Relaxed structures from a DFT study of Na on Si's site in GeSi3 (P-4m2)

They can include metastable forms and reference structures, such as a clean host or a free molecule. Learned potentials proposed many of the starting structures, and made any amorphous part.

A periodic cell (Ge12NaSi35, atomic moments summing to 0.4 μB), relaxed in r2SCAN:
48
Lattice="-3.8855 -7.7711 -5.4926 3.8855 -7.7711 5.4926 -7.7711 3.8855 5.4926" pbc="T T T"
Na -3.339 -5.869 -3.648
Si -5.902 -5.826 -2.747
Si -1.995 -11.652 -1.46
Si -5.902 -7.728 -1.417
Si -5.912 -3.922 -1.416
Si -1.986 -3.797 -1.35
Si -1.939 -7.822 -1.337
Ge 0.001 -7.865 0.043
Ge -3.939 -7.753 -0.022
Ge -7.823 -3.877 -0.004
Ge -3.956 -3.871 -0.008
Ge -0.02 -3.834 0.001
Si -0.038 -9.872 1.419
Si -3.904 -9.712 1.357
Si -7.789 -5.827 1.378
Si -3.895 -5.817 1.378
Si -0.035 -5.842 1.374
Si -7.712 -1.923 1.373
Si -3.861 -1.939 1.395
Si -0.004 -1.805 1.406
Si -5.845 -9.714 2.688
Si -1.988 -9.745 2.742
Si -9.718 -5.794 2.719
Si -5.839 -5.809 2.702
Si -1.96 -5.827 2.733
Si 1.894 -5.83 2.707
Si -5.796 -1.935 2.729
Si -1.941 -1.909 2.745
Si -8.914 -1.904 3.338
Si -5.841 -11.657 4.021
Si -5.842 -7.768 4.021
Si 1.864 -7.779 4.026
Si -1.953 -7.782 4.064
Si -5.857 -3.892 4.069
Si -1.952 -3.875 4.065
Si -5.856 0.015 4.065
Ge -7.801 -7.812 5.342
Ge -3.913 -7.766 5.451
Ge -0.026 -7.776 5.489
Ge -3.909 -3.885 5.463
Ge -0.02 -3.898 5.48
Ge -3.928 -0.019 5.496
Si -3.919 -5.832 6.855
Si -0.02 -5.834 6.894
Si -3.932 -1.959 6.88
Si -5.856 -5.848 8.188
Si -1.978 -5.84 8.18
Ge -3.93 -3.895 10.806

A periodic cell (Ge12NaSi35, atomic moments summing to 1.3 μB), relaxed in r2SCAN:
48
Lattice="-3.8855 -7.7711 -5.4926 3.8855 -7.7711 5.4926 -7.7711 3.8855 5.4926" pbc="T T T"
Na -3.478 -5.801 -3.53
Si -6.123 -5.837 -2.636
Si -1.962 -11.646 -1.438
Si -5.875 -7.79 -1.398
Si -5.882 -3.875 -1.401
Si -1.923 -7.84 -1.338
Si -1.923 -3.808 -1.343
Ge -3.913 -7.76 -0.005
Ge -7.83 -3.889 -0.006
Ge -3.911 -3.882 -0.013
Ge 0.018 -3.83 0.048
Ge 0.016 -7.821 0.052
Si -7.708 -1.924 1.34
Si -0.024 -9.806 1.399
Si -3.917 -9.72 1.376
Si -7.782 -5.829 1.384
Si -3.893 -5.817 1.382
Si -0.012 -5.828 1.395
Si -3.857 -1.936 1.381
Si 0.015 -1.845 1.392
Si -5.852 -9.716 2.728
Si -1.975 -9.723 2.725
Si 1.912 -9.73 2.716
Si -9.719 -5.81 2.727
Si -5.833 -5.82 2.715
Si -1.955 -5.826 2.732
Si 1.911 -5.833 2.738
Si -5.796 -1.937 2.718
Si -1.927 -1.934 2.723
Si -8.947 -1.936 3.286
Si -5.871 -7.761 4.049
Si -5.882 -11.665 4.058
Si -1.97 -7.778 4.059
Si 1.92 -7.787 4.056
Si -5.853 -3.889 4.064
Si -1.964 -3.878 4.061
Si -5.848 0.012 4.064
Ge -7.81 -7.802 5.424
Ge 3.838 -7.713 5.441
Ge -3.926 -7.755 5.452
Ge -0.021 -7.789 5.452
Ge -3.912 -3.885 5.466
Ge -0.021 -3.875 5.455
Ge -3.928 -0.021 5.506
Si -0.091 -5.835 6.822
Si -3.931 -5.83 6.862
Si -3.921 -1.965 6.891
Si -1.994 -5.828 8.201

A periodic cell (Ge12NaSi35, charge +2, atomic moments summing to 0.4 μB), relaxed in r2SCAN:
48
Lattice="-3.8855 -7.7711 -5.4926 3.8855 -7.7711 5.4926 -7.7711 3.8855 5.4926" pbc="T T T"
Na -3.752 -5.704 -3.333
Si -6.372 -5.808 -2.446
Si -1.968 -11.66 -1.456
Si -5.848 -7.797 -1.384
Si -1.924 -7.827 -1.357
Si -5.843 -3.819 -1.389
Si -1.951 -3.806 -1.366
Ge -3.89 -7.736 0
Ge -7.823 -3.904 -0.006
Ge -3.897 -3.883 0.013
Si -7.654 -1.923 1.341
Si -0.018 -9.815 1.422
Si -3.901 -9.704 1.358
Si -7.755 -5.836 1.388
Si -3.88 -5.818 1.406
Si -0.011 -5.821 1.388
Si -3.84 -1.921 1.376
Si 0.022 -1.807 1.399
Si -5.832 -9.71 2.693
Si -1.975 -9.691 2.711
Si -9.693 -5.803 2.71
Si -5.825 -5.817 2.725
Si -1.937 -5.813 2.734
Si -5.755 -1.939 2.722
Si -1.919 -1.924 2.713
Si -9.003 -1.928 3.202
Si -5.819 -7.785 4.041
Si -5.855 -11.63 4.053
Si -1.952 -7.757 4.062
Si 1.917 -7.745 4.062
Si -5.816 -3.886 4.061
Si -1.94 -3.868 4.056
Si -5.835 0.014 4.052
Ge -7.792 -11.539 5.426
Ge -7.781 -7.78 5.367
Ge -0.006 -3.853 5.45
Ge -3.896 -7.754 5.458
Ge -0.017 -7.774 5.462
Ge -7.737 -3.918 5.494
Ge -3.882 -3.885 5.46
Ge -7.755 0.05 5.487
Ge -3.93 -0.014 5.506
Si -0.127 -5.806 6.821
Si -3.934 -5.825 6.853
Si -3.906 -1.969 6.878
Si -5.838 -5.82 8.211
Si -2.032 -5.817 8.214
Si -5.849 -1.94 8.198

A periodic cell (Ge12NaSi35, charge +1, atomic moments summing to 0.8 μB), relaxed in r2SCAN:
48
Lattice="-3.8855 -7.7711 -5.4926 3.8855 -7.7711 5.4926 -7.7711 3.8855 5.4926" pbc="T T T"
Na -3.535 -5.753 -3.408
Si -6.187 -5.82 -2.613
Si -1.99 -11.647 -1.472
Si -5.888 -7.78 -1.403
Si -5.895 -3.851 -1.399
Si -1.93 -7.819 -1.35
Si -1.946 -3.792 -1.347
Ge 0.011 -7.835 0.021
Ge -3.918 -7.74 -0.026
Ge -7.84 -3.874 -0.014
Ge -3.928 -3.871 -0.011
Ge 0.006 -3.787 0.014
Si -3.91 -9.708 1.334
Si -7.711 -1.907 1.326
Si -0.025 -9.857 1.409
Si -7.789 -5.813 1.373
Si -3.907 -5.813 1.379
Si -0.031 -5.815 1.373
Si -3.873 -1.917 1.37
Si 0.007 -1.763 1.4
Si -5.842 -9.703 2.666
Si -1.986 -9.72 2.701
Si -9.713 -5.78 2.715
Si -5.851 -5.803 2.703
Si -1.964 -5.816 2.713
Si 1.898 -5.817 2.69
Si -5.806 -1.922 2.709
Si -1.944 -1.91 2.705
Si -8.904 -1.912 3.297
Si -5.862 -11.624 4.025
Si -5.849 -7.773 4.013
Si -1.969 -7.77 4.035
Si 1.884 -7.748 4.033
Si -1.963 -3.865 4.034
Si -5.856 0.03 4.046
Si -5.854 -3.877 4.051
Ge -7.813 -11.509 5.373
Ge -7.804 -7.856 5.354
Ge -0.041 -7.771 5.445
Ge -3.921 -7.747 5.428
Ge -3.909 -3.871 5.442
Ge -0.03 -3.867 5.432
Ge -3.942 0.003 5.49
Si -3.938 -5.818 6.834
Si -0.119 -5.812 6.814
Si -3.927 -1.95 6.861
Si -5.848 -5.838 8.198
Si -2.022 -5.813 8.188

A periodic cell (Ge12NaSi35, charge +1, atomic moments summing to 0.8 μB), relaxed in r2SCAN:
48
Lattice="-3.8855 -7.7711 -5.4926 3.8855 -7.7711 5.4926 -7.7711 3.8855 5.4926" pbc="T T T"
Na -3.605 -5.777 -3.549
Si -6.19 -5.856 -2.603
Si -1.944 -11.679 -1.51
Si -1.885 -7.859 -1.387
Si -5.839 -7.822 -1.428
Si -5.836 -3.878 -1.434
Si -1.893 -3.83 -1.386
Ge -3.868 -7.771 -0.056
Ge -7.777 -3.901 -0.048
Ge -3.87 -3.905 -0.05
Si -3.868 -9.735 1.311
Si -7.734 -5.848 1.336
Si -3.847 -5.841 1.343
Si 0.019 -5.842 1.332
Si -3.82 -1.958 1.34
Si -7.661 -1.942 1.302
Si 0.019 -9.86 1.372
Si 0.055 -1.818 1.365
Si -5.804 -9.738 2.643
Si -1.939 -9.745 2.669
Si -9.664 -5.819 2.673
Si -5.791 -5.831 2.663
Si -1.908 -5.847 2.683
Si -5.751 -1.958 2.672
Si -1.894 -1.948 2.675
Si -9.002 -1.955 3.166
Si -5.801 -11.67 3.989
Si -5.789 -7.797 3.977
Si -1.912 -7.799 4.007
Si 1.942 -7.797 4
Si -5.8 -3.908 4.017
Si -1.912 -3.899 4.01
Si -5.809 -0.007 4.011
Ge -7.751 -7.799 5.288
Ge -3.864 -7.781 5.401
Ge 0.023 -7.816 5.415
Ge -3.859 -3.902 5.414
Ge 0.024 -3.897 5.409
Ge -7.71 -3.965 5.472
Ge -3.895 -0.038 5.458
Ge -7.713 0.062 5.473
Si -3.894 -5.851 6.804
Si -0.071 -5.855 6.776
Si -3.888 -1.983 6.838
Si -1.971 -5.853 8.145
Si -5.808 -5.871 8.156
Si -5.829 -1.975 8.161
Ge -3.865 -3.837 10.814

A periodic cell (Ge12NaSi35, atomic moments summing to 0.4 μB), relaxed in r2SCAN:
48
Lattice="-3.8855 -7.7711 -5.4926 3.8855 -7.7711 5.4926 -7.7711 3.8855 5.4926" pbc="T T T"
Si -2.006 -5.853 -2.777
Si -6.138 -5.882 -2.457
Si -1.988 -11.662 -1.469
Si -1.907 -7.765 -1.418
Si -1.908 -3.921 -1.418
Si -5.825 -7.86 -1.318
Si -5.834 -3.881 -1.322
Ge -3.863 -11.668 0.027
Ge -3.833 -7.786 0.011
Ge -3.829 -3.88 -0.005
Ge -0.001 -3.866 0.015
Ge -7.782 -3.875 0.061
Na -0.378 -13.027 1.14
Si -3.87 -9.723 1.411
Si -7.746 -5.843 1.418
Si -3.825 -5.821 1.374
Si 0.013 -5.812 1.416
Si -3.87 -1.966 1.426
Si 0.011 -1.891 1.396
Si 0.012 -9.7 1.467
Si -7.795 -1.946 1.478
Si -9.712 -5.808 2.729
Si -5.757 -5.812 2.705
Si -5.814 -9.749 2.751
Si -1.949 -9.749 2.779
Si -1.918 -5.856 2.768
Si 1.948 -5.877 2.759
Si -5.816 -1.953 2.766
Si -1.917 -1.962 2.751
Si -5.711 -7.768 4.02
Si -5.802 -11.685 4.092
Si -1.924 -7.802 4.116
Si 1.954 -7.814 4.09
Si -5.8 -3.899 4.096
Si -1.912 -3.907 4.094
Si -5.816 -0.013 4.113
Ge -7.731 -7.063 4.969
Ge -3.862 -7.797 5.54
Ge 0.031 -7.813 5.511
Ge -7.755 -3.879 5.501
Ge -3.859 -3.9 5.498
Ge -3.893 -0.038 5.551
Si -0.025 -5.866 6.898
Si -3.886 -5.835 6.891
Si -3.885 -1.984 6.925
Si -5.801 -5.866 8.244
Si -1.952 -5.855 8.241
Ge -3.856 -3.906 10.941

A periodic cell (Ge12NaSi35, atomic moments summing to 0.4 μB), relaxed in r2SCAN:
48
Lattice="-3.8855 -7.7711 -5.4926 3.8855 -7.7711 5.4926 -7.7711 3.8855 5.4926" pbc="T T T"
Si -1.954 -5.843 -2.745
Si -6.55 -5.872 -2.244
Si -1.963 -11.661 -1.495
Si -1.88 -7.757 -1.423
Si -1.899 -3.939 -1.41
Si -5.834 -7.873 -1.341
Si -5.851 -3.859 -1.333
Ge -3.83 -7.781 -0.023
Ge -3.842 -3.906 -0.013
Ge -7.798 -3.849 0.063
Si 0.004 -9.812 1.392
Si -3.878 -9.735 1.361
Si -7.755 -5.85 1.384
Si -3.858 -5.845 1.379
Si 0.001 -5.848 1.381
Si -3.876 -1.977 1.405
Si 0.031 -1.873 1.384
Si -7.796 -1.929 1.481
Na -0.535 -13.448 1.657
Si -1.95 -9.76 2.718
Si -5.814 -9.75 2.704
Si -1.928 -5.862 2.742
Si 1.918 -5.881 2.735
Si -9.696 -5.794 2.719
Si -5.797 -5.831 2.704
Si -5.815 -1.96 2.744
Si -1.919 -1.96 2.712
Si -5.786 -11.685 4.045
Si -5.755 -7.792 4.012
Si 1.934 -7.842 4.036
Si -1.933 -7.818 4.072
Si -5.822 -3.913 4.075
Si -1.927 -3.905 4.061
Si -5.822 -0.015 4.078
Ge -7.743 -7.651 5.241
Ge -3.872 -7.817 5.495
Ge 0.018 -7.84 5.466
Ge -7.757 -3.938 5.498
Ge -3.876 -3.913 5.468
Ge 0.023 -3.898 5.456
Ge -3.908 -0.068 5.536
Ge -7.762 0.028 5.499
Si -0.069 -5.869 6.818
Si -3.919 -5.858 6.855
Si -3.908 -2.012 6.914
Si -5.835 -5.911 8.207
Si -1.978 -5.862 8.189
Ge -3.864 -3.912 10.839

A periodic cell (Ge12NaSi35, charge -1), relaxed in r2SCAN:
48
Lattice="-3.8855 -7.7711 -5.4926 3.8855 -7.7711 5.4926 -7.7711 3.8855 5.4926" pbc="T T T"
Na -4.648 -5.91 -3.619
Si -1.996 -5.811 -2.783
Si -6.871 -5.854 -2.048
Si -1.912 -11.68 -1.529
Si -1.861 -7.749 -1.464
Si -5.812 -7.849 -1.398
Si -5.836 -3.856 -1.371
Si -1.894 -3.933 -1.416
Ge -3.816 -7.787 -0.065
Ge -3.848 -3.891 -0.026
Ge -7.756 -3.805 0.047
Si 0.026 -9.879 1.328
Si -3.839 -9.749 1.307
Si 0.019 -5.855 1.341
Si -7.733 -5.838 1.333
Si 0.051 -1.834 1.342
Si -3.855 -5.856 1.355
Si -3.875 -1.96 1.381
Si -7.805 -1.893 1.473
Si -5.772 -9.774 2.651
Si -1.914 -9.774 2.671
Si -5.8 -5.862 2.689
Si -1.911 -5.868 2.7
Si -9.665 -5.798 2.684
Si -5.818 -1.96 2.724
Si -1.903 -1.95 2.679
Si -5.728 -11.704 4.003
Si -5.768 -7.839 3.995
Si -1.906 -7.83 4.02
Si 1.948 -7.849 3.983
Si -5.791 -3.922 4.035
Si -1.899 -3.912 4.014
Si -5.783 -0.023 4.046
Ge -7.731 -7.928 5.321
Ge -3.85 -7.82 5.441
Ge 0.042 -7.833 5.421
Ge -7.728 -3.96 5.447
Ge -3.85 -3.922 5.437
Ge 0.059 -3.907 5.39
Ge -3.866 -0.072 5.499
Ge -7.731 0.042 5.456
Si -3.887 -5.872 6.822
Si -0.019 -5.864 6.772
Si -3.882 -2.03 6.886
Si -1.919 -5.883 8.136
Si -5.819 -5.928 8.159
Si -5.838 -2.004 8.178
Ge -3.835 -3.81 10.774

A periodic cell (Ge12NaSi35, charge -2, atomic moments summing to 0.5 μB), relaxed in r2SCAN:
48
Lattice="-3.8855 -7.7711 -5.4926 3.8855 -7.7711 5.4926 -7.7711 3.8855 5.4926" pbc="T T T"
Na -3.19 -5.832 -3.493
Si -5.861 -5.846 -2.776
Si -1.972 -9.677 -2.736
Si -1.96 -11.643 -1.436
Si -5.92 -7.728 -1.411
Si -5.923 -3.949 -1.418
Si -1.931 -7.819 -1.337
Si -1.942 -3.827 -1.349
Ge -0.048 -15.379 -0.062
Ge -3.938 -7.764 -0.025
Ge -7.847 -3.87 -0.029
Ge -3.943 -3.862 -0.024
Ge -0.018 -7.873 0.077
Ge -0.024 -3.773 0.061
Si -7.771 -1.914 1.335
Si -0.04 -9.879 1.408
Si -3.919 -9.719 1.365
Si -7.824 -5.814 1.378
Si -3.902 -5.809 1.366
Si -0.028 -5.825 1.369
Si -3.89 -1.935 1.405
Si -0.005 -1.772 1.409
Si -1.99 -9.763 2.748
Si -5.857 -9.718 2.706
Si 1.894 -9.749 2.725
Si -5.853 -5.806 2.689
Si -1.96 -5.827 2.731
Si 1.882 -5.835 2.734
Si -5.874 -1.924 2.722
Si -1.952 -1.899 2.741
Si -8.685 -1.929 3.478
Si -5.898 -11.675 4.026
Si 1.91 -7.791 4.049
Si -5.895 -7.748 4.014
Si -1.965 -7.786 4.057
Si -5.899 -3.885 4.057
Si -1.969 -3.869 4.062
Si -5.891 0.03 4.07
Ge -7.799 -7.933 5.436
Ge -3.945 -7.761 5.422
Ge -0.019 -7.781 5.47
Ge -3.94 -3.889 5.458
Ge -0.02 -3.903 5.47
Ge -3.949 -0.017 5.5
Si -3.938 -5.84 6.86
Si -0.017 -5.845 6.885
Si -3.947 -1.963 6.887
Si -1.976 -5.834 8.175

A periodic cell (Ge12NaSi35, charge -2, atomic moments summing to 0.5 μB), relaxed in r2SCAN:
48
Lattice="-3.8855 -7.7711 -5.4926 3.8855 -7.7711 5.4926 -7.7711 3.8855 5.4926" pbc="T T T"
Na -4.637 -5.897 -3.592
Si -1.984 -5.784 -2.756
Si -6.862 -5.816 -2.02
Si -1.864 -11.631 -1.479
Si -5.803 -7.814 -1.382
Si -1.845 -7.718 -1.441
Si -1.873 -3.898 -1.405
Si -5.818 -3.816 -1.365
Ge -3.808 -11.645 -0.075
Ge -3.807 -7.763 -0.038
Ge -3.83 -3.862 -0.012
Ge -7.747 -3.785 0.051
Si 0.039 -9.82 1.328
Si -3.84 -9.717 1.348
Si -7.721 -5.811 1.35
Si 0.067 -1.854 1.347
Si -3.843 -5.82 1.375
Si 0.045 -5.831 1.372
Si -3.86 -1.933 1.402
Si -7.797 -1.872 1.486
Si -5.775 -9.725 2.704
Si -1.895 -9.724 2.691
Si -9.658 -5.78 2.711
Si -5.787 -5.825 2.715
Si -1.897 -5.831 2.724
Si -5.806 -1.923 2.743
Si -1.884 -1.925 2.7
Si -5.749 -11.666 4.037
Si -5.791 -7.781 4.042
Si -1.902 -7.789 4.049
Si 1.985 -7.822 4.026
Si -1.888 -3.876 4.044
Si -5.783 -3.878 4.059
Si -5.769 0.009 4.066
Ge -7.713 -11.572 5.381
Ge -7.719 -7.933 5.436
Ge 0.058 -7.803 5.444
Ge -3.851 -7.785 5.469
Ge -7.715 -3.922 5.489
Ge -3.841 -3.893 5.47
Ge -3.854 -0.055 5.527
Ge -7.716 0.043 5.489
Si -0.003 -5.833 6.795
Si -3.877 -5.843 6.857
Si -3.877 -1.999 6.92
Si -5.819 -5.877 8.187
Si -1.9 -5.833 8.171
Si -5.821 -1.966 8.234

A periodic cell (Ge24NaSi71, charge -1), relaxed in r2SCAN:
96
Lattice="7.7711 0 -10.9852 3.8855 11.6566 -5.4926 7.7711 3.8855 10.9852" pbc="T T T"
Si 9.759 9.74 -13.759
Si 9.717 7.785 -12.393
Si 9.748 11.71 -12.444
Si 13.647 11.59 -12.322
Ge 7.778 7.776 -10.991
Ge 11.652 7.765 -10.979
Ge 11.663 11.668 -10.992
Ge 7.797 0.205 -10.93
Si 7.759 5.82 -9.572
Si 11.645 5.821 -9.574
Si 7.795 9.703 -9.591
Si 11.658 9.72 -9.584
Si 15.545 13.594 -9.575
Na 8.401 1.893 -8.873
Si 9.703 5.827 -8.23
Si 9.728 9.708 -8.231
Si 13.586 9.709 -8.212
Si 13.608 13.597 -8.221
Si 5.791 3.931 -6.856
Si 5.816 7.786 -6.883
Si 9.717 7.768 -6.884
Si 13.579 7.771 -6.879
Si 5.779 11.612 -6.907
Si 9.718 11.643 -6.877
Si 13.594 11.657 -6.874
Si 9.744 3.93 -6.834
Ge 3.911 0.026 -5.501
Ge 7.762 3.88 -5.489
Ge 7.767 7.772 -5.492
Ge 11.651 7.771 -5.465
Ge 7.742 11.632 -5.528
Ge 11.66 11.664 -5.465
Ge 15.551 11.663 -5.487
Ge 3.868 3.9 -5.42
Ge 11.673 3.942 -5.421
Ge 3.883 7.796 -5.444
Si 3.894 1.942 -4.059
Si 7.778 1.944 -4.073
Si 7.769 5.83 -4.087
Si 7.77 9.72 -4.086
Si 11.644 9.723 -4.07
Si 15.531 9.716 -4.08
Si 3.912 9.795 -4.141
Si 11.703 13.611 -4.058
Si 15.572 13.609 -4.079
Si 3.868 5.838 -4.034
Si 11.679 5.873 -4.012
Si 5.822 9.705 -2.753
Si 9.73 13.599 -2.76
Si 1.932 1.917 -2.728
Si 5.838 1.928 -2.724
Si 5.836 5.825 -2.722
Si 9.705 5.83 -2.724
Si 13.615 5.829 -2.7
Si 9.698 9.724 -2.736
Si 13.592 9.713 -2.734
Si 17.442 9.699 -2.703
Si 13.644 13.598 -2.734
Si 5.83 3.882 -1.391
Si 9.719 3.89 -1.386
Si 13.661 3.881 -1.374
Si 5.826 7.776 -1.389
Si 9.672 7.787 -1.4
Si 13.588 7.772 -1.372
Si 9.685 11.67 -1.393
Si 13.602 11.656 -1.393
Si 1.872 3.836 -1.343
Ge 3.864 3.886 -0.016
Ge 7.777 3.881 0.016
Ge 11.683 3.883 -0.007
Ge 7.755 7.772 0.028
Ge 11.613 7.79 -0.014
Ge 11.641 11.657 -0.008
Ge 15.445 7.717 0.095
Ge 7.791 11.583 0.083
Si 3.952 1.933 1.34
Si 7.743 5.83 1.413
Si 11.594 5.844 1.376
Si 11.646 9.723 1.412
Si 11.654 13.598 1.401
Si 7.793 9.661 1.502
Si 13.614 13.597 2.72
Si 5.814 5.823 2.765
Si 9.681 5.832 2.759
Si 13.431 5.949 2.775
Si 9.738 9.692 2.803
Si 13.586 9.743 2.757
Si 9.712 13.61 2.758
Si 2.978 1.928 3.444
Si 5.812 3.881 4.098
Si 9.728 3.889 4.097
Si 9.728 7.759 4.13
Si 9.732 11.663 4.108
Ge 7.768 3.889 5.492
Ge 7.76 7.769 5.501
Si 7.768 5.832 6.907

A periodic cell (Ge24NaSi71, atomic moments summing to 0.5 μB), relaxed in r2SCAN:
96
Lattice="7.7711 0 -10.9852 3.8855 11.6566 -5.4926 7.7711 3.8855 10.9852" pbc="T T T"
Si 9.744 9.706 -13.765
Si 9.715 7.77 -12.396
Si 9.702 11.623 -12.385
Si 13.643 11.587 -12.343
Ge 7.776 7.775 -10.992
Ge 11.657 7.764 -10.998
Ge 7.76 11.641 -10.968
Ge 11.659 11.663 -10.994
Ge 7.79 0.202 -10.929
Si 7.768 5.804 -9.606
Si 11.648 5.825 -9.59
Si 7.765 9.69 -9.567
Si 11.662 9.711 -9.595
Si 15.552 13.594 -9.577
Na 7.977 2.018 -8.84
Si 9.706 5.828 -8.26
Si 9.721 9.705 -8.249
Si 13.603 9.702 -8.244
Si 13.609 13.589 -8.24
Si 10.444 1.934 -7.785
Si 5.787 3.921 -6.859
Si 5.817 7.763 -6.894
Si 9.718 7.766 -6.901
Si 13.594 7.765 -6.898
Si 5.783 11.635 -6.896
Si 9.717 11.647 -6.9
Si 13.606 11.646 -6.899
Si 9.751 3.941 -6.844
Ge 7.766 3.865 -5.495
Ge 3.887 7.794 -5.471
Ge 7.77 7.764 -5.507
Ge 11.657 7.766 -5.494
Ge 7.755 11.624 -5.531
Ge 15.55 11.646 -5.498
Ge 11.664 11.656 -5.504
Ge 3.86 3.911 -5.438
Ge 11.694 3.911 -5.446
Si 3.891 1.939 -4.088
Si 7.777 1.936 -4.081
Si 7.775 5.827 -4.1
Si 3.873 5.858 -4.056
Si 11.686 5.856 -4.055
Si 7.779 9.71 -4.1
Si 11.652 9.72 -4.101
Si 15.538 9.707 -4.087
Si 3.899 9.796 -4.146
Si 11.724 13.598 -4.098
Si 15.568 13.594 -4.097
Si 1.948 1.913 -2.752
Si 9.719 5.818 -2.753
Si 5.825 9.704 -2.784
Si 9.715 9.705 -2.758
Si 13.589 9.705 -2.757
Si 9.788 13.587 -2.772
Si 5.829 1.93 -2.748
Si 5.837 5.825 -2.747
Si 13.619 5.816 -2.733
Si 17.469 9.706 -2.732
Si 13.645 13.587 -2.746
Si 1.929 3.853 -1.404
Si 5.834 3.881 -1.408
Si 9.723 3.879 -1.406
Si 13.662 3.884 -1.381
Si 5.829 7.778 -1.412
Si 9.702 7.768 -1.413
Si 13.595 7.763 -1.409
Si 9.719 11.649 -1.413
Si 13.606 11.644 -1.405
Ge 3.88 3.891 -0.02
Ge 7.779 3.881 -0.007
Ge 11.681 3.863 -0.026
Ge 7.766 7.771 -0.005
Ge 11.645 7.78 -0.019
Ge 15.519 7.756 -0.039
Ge 7.812 11.613 0.046
Ge 11.659 11.655 -0.009
Si 4.005 1.928 1.33
Si 11.549 5.822 1.348
Si 7.727 5.829 1.39
Si 7.801 9.68 1.446
Si 11.653 9.715 1.397
Si 11.654 13.595 1.404
Si 5.807 5.819 2.744
Si 9.653 5.823 2.736
Si 13.598 9.713 2.73
Si 13.596 13.59 2.747
Si 9.738 9.696 2.773
Si 9.717 13.605 2.755
Si 13.17 5.842 2.971
Si 5.832 3.874 4.079
Si 9.719 3.88 4.081
Si 9.722 7.756 4.103
Si 9.727 11.657 4.096
Ge 7.774 3.877 5.486
Ge 7.768 7.765 5.488
Si 7.778 5.826 6.892

A periodic cell (Ge24NaSi71, charge -1), relaxed in r2SCAN:
96
Lattice="7.7711 0 -10.9852 3.8855 11.6566 -5.4926 7.7711 3.8855 10.9852" pbc="T T T"
Si 9.709 5.835 -13.713
Si 9.735 9.737 -13.72
Si 9.709 7.784 -12.377
Si 9.687 11.696 -12.39
Si 13.639 11.602 -12.318
Ge 7.772 7.746 -10.963
Ge 11.654 7.776 -10.979
Ge 7.767 11.645 -10.95
Ge 11.64 11.669 -10.987
Ge 7.74 3.754 -10.926
Si 7.765 5.773 -9.592
Si 11.645 5.83 -9.573
Si 7.766 9.7 -9.556
Si 11.659 9.72 -9.578
Si 15.533 13.599 -9.583
Na 8.389 1.864 -8.952
Si 5.831 5.823 -8.231
Si 9.699 5.837 -8.24
Si 9.721 9.717 -8.226
Si 13.596 9.711 -8.215
Si 5.798 3.879 -6.887
Si 5.827 7.773 -6.885
Si 9.716 7.772 -6.887
Si 13.586 7.771 -6.875
Si 5.806 11.652 -6.902
Si 9.722 11.658 -6.883
Si 13.598 11.661 -6.885
Si 9.736 3.941 -6.841
Ge 3.893 3.895 -5.45
Ge 7.754 3.885 -5.491
Ge 3.891 7.792 -5.471
Ge 7.773 7.775 -5.484
Ge 11.649 7.781 -5.466
Ge 7.758 11.644 -5.511
Ge 11.665 11.672 -5.474
Ge 15.539 11.666 -5.476
Ge 11.671 3.945 -5.425
Si 3.888 1.945 -4.065
Si 7.77 1.947 -4.079
Si 7.772 5.831 -4.082
Si 3.879 5.854 -4.056
Si 7.774 9.719 -4.081
Si 11.655 9.726 -4.075
Si 15.538 9.722 -4.07
Si 3.891 9.779 -4.105
Si 11.714 13.602 -4.06
Si 15.571 13.613 -4.077
Si 11.675 5.878 -4.02
Si 9.74 13.601 -2.754
Si 5.83 1.947 -2.728
Si 9.713 1.949 -2.735
Si 1.941 1.95 -2.734
Si 5.833 5.837 -2.729
Si 9.709 5.842 -2.723
Si 13.611 5.859 -2.706
Si 5.824 9.718 -2.749
Si 9.713 9.72 -2.732
Si 13.593 9.719 -2.726
Si 13.645 13.606 -2.727
Si 1.892 3.893 -1.38
Si 5.83 3.891 -1.388
Si 9.71 3.891 -1.39
Si 13.6 3.897 -1.394
Si 5.83 7.783 -1.392
Si 9.697 7.782 -1.385
Si 13.618 7.789 -1.364
Si 9.696 11.664 -1.393
Si 13.602 11.662 -1.383
Ge 3.863 3.906 -0.017
Ge 7.772 3.881 0.022
Ge 11.656 3.9 0.009
Ge 15.53 3.959 -0.024
Ge 7.764 7.773 0.031
Ge 11.646 7.776 0.005
Ge 11.645 11.66 0.008
Ge 7.792 11.592 0.077
Si 3.963 1.945 1.346
Si 7.744 5.823 1.422
Si 11.611 5.841 1.415
Si 11.653 9.715 1.417
Si 11.645 13.607 1.413
Si 7.801 9.668 1.49
Si 5.809 5.832 2.763
Si 9.682 5.834 2.762
Si 13.489 5.854 2.764
Si 9.741 9.703 2.803
Si 9.697 13.607 2.754
Si 13.593 13.592 2.75
Si 2.925 1.949 3.415
Si 5.81 3.884 4.098
Si 9.719 3.891 4.108
Si 9.729 7.764 4.13
Si 9.717 11.671 4.114
Ge 7.76 3.895 5.498
Ge 7.767 7.779 5.508
Si 7.767 5.835 6.911
